Relaxed surfaces of HoPr3O6 (Ia-3)

Miller indices refer to the conventional cell with roughly a = 11.1 Å. A slab's termination, or an adsorbate's site, needn't be the most stable one. Unless it was free, the lattice is the bulk crystal's, which may come from another functional.

A (111) slab (16 Ho, 96 O and 48 Pr atoms), relaxed in r2SCAN:
160
Lattice="15.67 0 0 7.835 13.5706 0 0 0 27.2882" pbc="T T F"
O 15.627 2.077 7.859
O 21.728 12.495 7.859
O 9.655 12.569 7.859
O 3.98 2.101 8.159
O 11.861 2.397 8.159
O 7.664 9.073 8.159
O 7.621 2.198 8.355
O 9.955 5.501 8.355
O 13.425 5.461 8.4
O 5.928 5.871 8.355
O 19.898 8.895 8.4
O 13.687 12.785 8.4
Ho 0 0 8.665
Pr 12.115 0.137 8.706
Pr 1.896 3.01 8.706
Pr 9.771 3.144 8.661
Pr 5.672 3.536 8.661
Pr 8.062 6.89 8.661
Pr 9.494 10.423 8.706
Pr 13.915 3.229 8.933
Pr 21.586 10.436 8.933
Pr 11.509 13.476 8.933
Ho 7.749 0.079 9.038
Ho 11.727 6.671 9.038
Ho 4.029 6.82 9.038
Pr 15.317 6.572 9.151
Pr 17.99 9.979 9.151
Pr 13.703 10.59 9.151
O 17.478 7.631 9.337
O 13.54 8.189 9.337
O 15.992 11.321 9.337
O 9.858 0.758 9.562
O 3.562 4.655 9.562
O 10.085 8.158 9.562
O 15.985 4.43 9.813
O 11.514 11.083 9.813
O 19.511 11.628 9.813
O 13.848 0.938 9.939
O 1.723 1.109 9.939
O 7.934 11.524 9.939
O 6.091 3.447 10.96
O 9.639 3.552 10.96
O 7.775 6.572 10.96
O 7.507 0.071 11.19
O 11.855 6.466 11.19
O 4.142 7.034 11.19
O 13.612 3.7 11.382
O 21.33 9.938 11.382
O 12.069 13.503 11.382
O 15.359 6.742 11.458
O 17.822 9.93 11.458
O 13.83 10.469 11.458
Pr 9.56 1.268 11.844
Pr 4.153 4.657 11.844
Pr 9.791 7.645 11.844
Pr 17.578 7.572 11.849
Pr 13.439 8.132 11.849
Pr 15.993 11.437 11.849
Ho 7.835 4.524 12.038
Ho 15.632 4.462 12.038
Ho 19.66 11.307 12.038
Ho 11.718 11.372 12.038
Pr 2.205 0.969 12.23
Pr 13.728 1.425 12.23
Pr 7.571 11.177 12.23
Pr 5.833 1.432 12.254
Pr 11.513 4.335 12.254
Pr 6.159 7.803 12.254
O 15.911 2.299 12.595
O 9.705 12.212 12.595
O 21.394 12.63 12.595
O 17.691 5.341 12.718
O 11.45 9.15 12.718
O 17.869 12.651 12.718
O 11.51 2.018 12.958
O 3.828 2.594 12.958
O 8.168 8.959 12.958
O 7.898 2.504 13.121
O 6.054 5.479 13.121
O 9.553 5.588 13.121
O 13.952 7.983 14.167
O 17.451 8.092 14.167
O 15.607 11.067 14.167
O 15.337 4.612 14.33
O 19.677 10.977 14.33
O 11.995 11.553 14.33
O 5.636 0.92 14.57
O 12.055 4.421 14.57
O 5.814 8.23 14.57
O 2.111 0.94 14.693
O 13.8 1.358 14.693
O 7.594 11.272 14.693
Pr 17.346 5.768 15.034
Pr 11.992 9.235 15.034
Pr 17.672 12.138 15.034
Pr 15.934 2.394 15.058
Pr 9.777 12.145 15.058
Pr 21.3 12.602 15.058
Ho 11.787 2.198 15.251
Ho 3.845 2.264 15.251
Ho 15.67 9.047 15.251
Ho 7.873 9.108 15.251
Pr 7.512 2.134 15.439
Pr 10.066 5.439 15.439
Pr 13.714 5.925 15.444
Pr 5.927 5.998 15.439
Pr 19.352 8.914 15.444
Pr 13.945 12.302 15.444
O 9.675 3.102 15.831
O 5.683 3.641 15.831
O 8.146 6.828 15.831
O 11.436 0.068 15.907
O 2.175 3.633 15.907
O 9.893 9.87 15.907
O 19.363 6.537 16.098
O 11.65 7.104 16.098
O 15.998 13.5 16.098
O 15.73 6.999 16.329
O 13.866 10.019 16.329
O 17.414 10.124 16.329
O 15.571 2.047 17.349
O 21.782 12.462 17.349
O 9.657 12.633 17.349
O 3.994 1.942 17.475
O 11.991 2.487 17.475
O 7.52 9.141 17.475
O 13.42 5.412 17.727
O 19.943 8.916 17.727
O 13.647 12.813 17.727
O 7.513 2.249 17.951
O 9.965 5.382 17.951
O 6.027 5.939 17.951
Pr 9.802 2.98 18.137
Pr 5.515 3.591 18.137
Pr 8.188 6.999 18.137
Ho 19.476 6.75 18.251
Ho 11.778 6.9 18.251
Ho 15.756 13.491 18.251
Pr 11.996 0.095 18.356
Pr 1.919 3.134 18.356
Pr 9.59 10.342 18.356
Ho 0 0 18.623
Pr 14.011 3.148 18.582
Pr 15.443 6.68 18.627
Pr 17.833 10.034 18.627
Pr 13.734 10.427 18.627
Pr 21.609 10.56 18.582
Pr 11.39 13.433 18.582
O 9.818 0.786 18.889
O 3.607 4.675 18.889
O 17.577 7.699 18.934
O 10.08 8.109 18.889
O 13.55 8.07 18.934
O 15.884 11.372 18.934
O 15.841 4.497 19.13
O 11.644 11.174 19.13
O 19.525 11.47 19.13
O 13.85 1.001 19.429
O 1.777 1.076 19.429
O 7.878 11.494 19.429

A (110) slab (8 Ho, 48 O and 24 Pr atoms), relaxed in r2SCAN with the first 33 atoms held:
80
Lattice="9.5959 0 0 -3.1986 9.0471 0 0 0 29.8476" pbc="T T F"
O 7.077 6.46 11.941
Ho 1.599 2.262 12.017
Ho 4.798 6.785 12.017
O 2.519 7.11 12.093
O 2.268 0.081 12.336
O -0.68 2.034 12.26
Pr -1.389 4.375 12.274
Pr 1.809 5.506 13.719
O 5.466 8.152 13.746
O 4.253 5.462 13.822
O 5.466 0.814 13.886
Pr 4.588 3.096 13.976
Pr -1.809 7.619 13.976
O 2.144 3.163 14.066
O 6.93 3.569 14.129
Pr 7.787 1.279 14.233
O -0.533 5.61 14.205
O -0.68 8.95 15.615
O 2.144 6.822 15.691
Pr 4.588 6.934 15.677
Ho 4.798 0 15.934
O -0.533 2.483 15.859
Ho -1.599 4.524 15.934
O 6.93 6.564 16.01
Pr 1.809 2.113 16.191
O 4.253 2.225 16.178
O 7.077 0.097 16.254
Pr -1.389 7.768 17.636
O 6.93 3.438 17.664
O -0.533 5.478 17.739
O 4.253 5.884 17.803
Pr 8.206 1.428 17.893
Pr 1.809 5.951 17.893
O 5.774 4.443 7.856
O 8.573 2.259 7.952
Pr 1.275 2.452 7.977
O 3.593 1.816 8.141
O 2.837 7.291 8.111
Ho 7.904 4.443 8.324
Pr 5.067 6.57 8.381
Ho 1.576 9.006 8.382
O 0.672 4.514 8.497
O -2.112 6.61 8.513
Pr 4.891 3.203 9.625
O 5.804 0.953 9.934
Pr 1.831 5.941 9.945
O 0.541 7.943 9.873
O 1.034 1.398 9.964
Pr 8.172 1.376 10.067
O 7.244 3.638 10.208
O 4.153 5.425 10.206
O 5.357 8.088 10.24
Pr -1.833 8.032 10.297
O 0.939 4.458 11.682
Pr 4.563 0.145 11.837
O 3.867 2.494 11.76
O 2.161 3.6 18.011
O 0.95 8.264 18.013
O 0.913 0.893 18.084
Pr 4.578 3.55 18.113
Pr 7.8 4.631 19.589
O 7.059 6.973 19.578
O 4.187 8.936 19.576
O 3.876 1.997 19.815
Ho 1.548 2.259 19.905
O -0.696 2.565 19.92
Ho 4.8 6.778 19.893
O 2.508 6.533 20.127
O 5.449 4.585 20.232
Pr 1.796 8.935 20.2
O 1.032 0.754 21.36
Pr 8.247 0.865 21.493
O 2.265 3.664 21.546
O -0.792 5.381 21.573
Pr 4.508 3.133 21.674
Pr -1.841 7.592 21.695
O 5.994 1.427 21.825
O 0.526 7.94 21.816
Pr 1.341 5.763 21.939
O 5.371 7.616 21.876
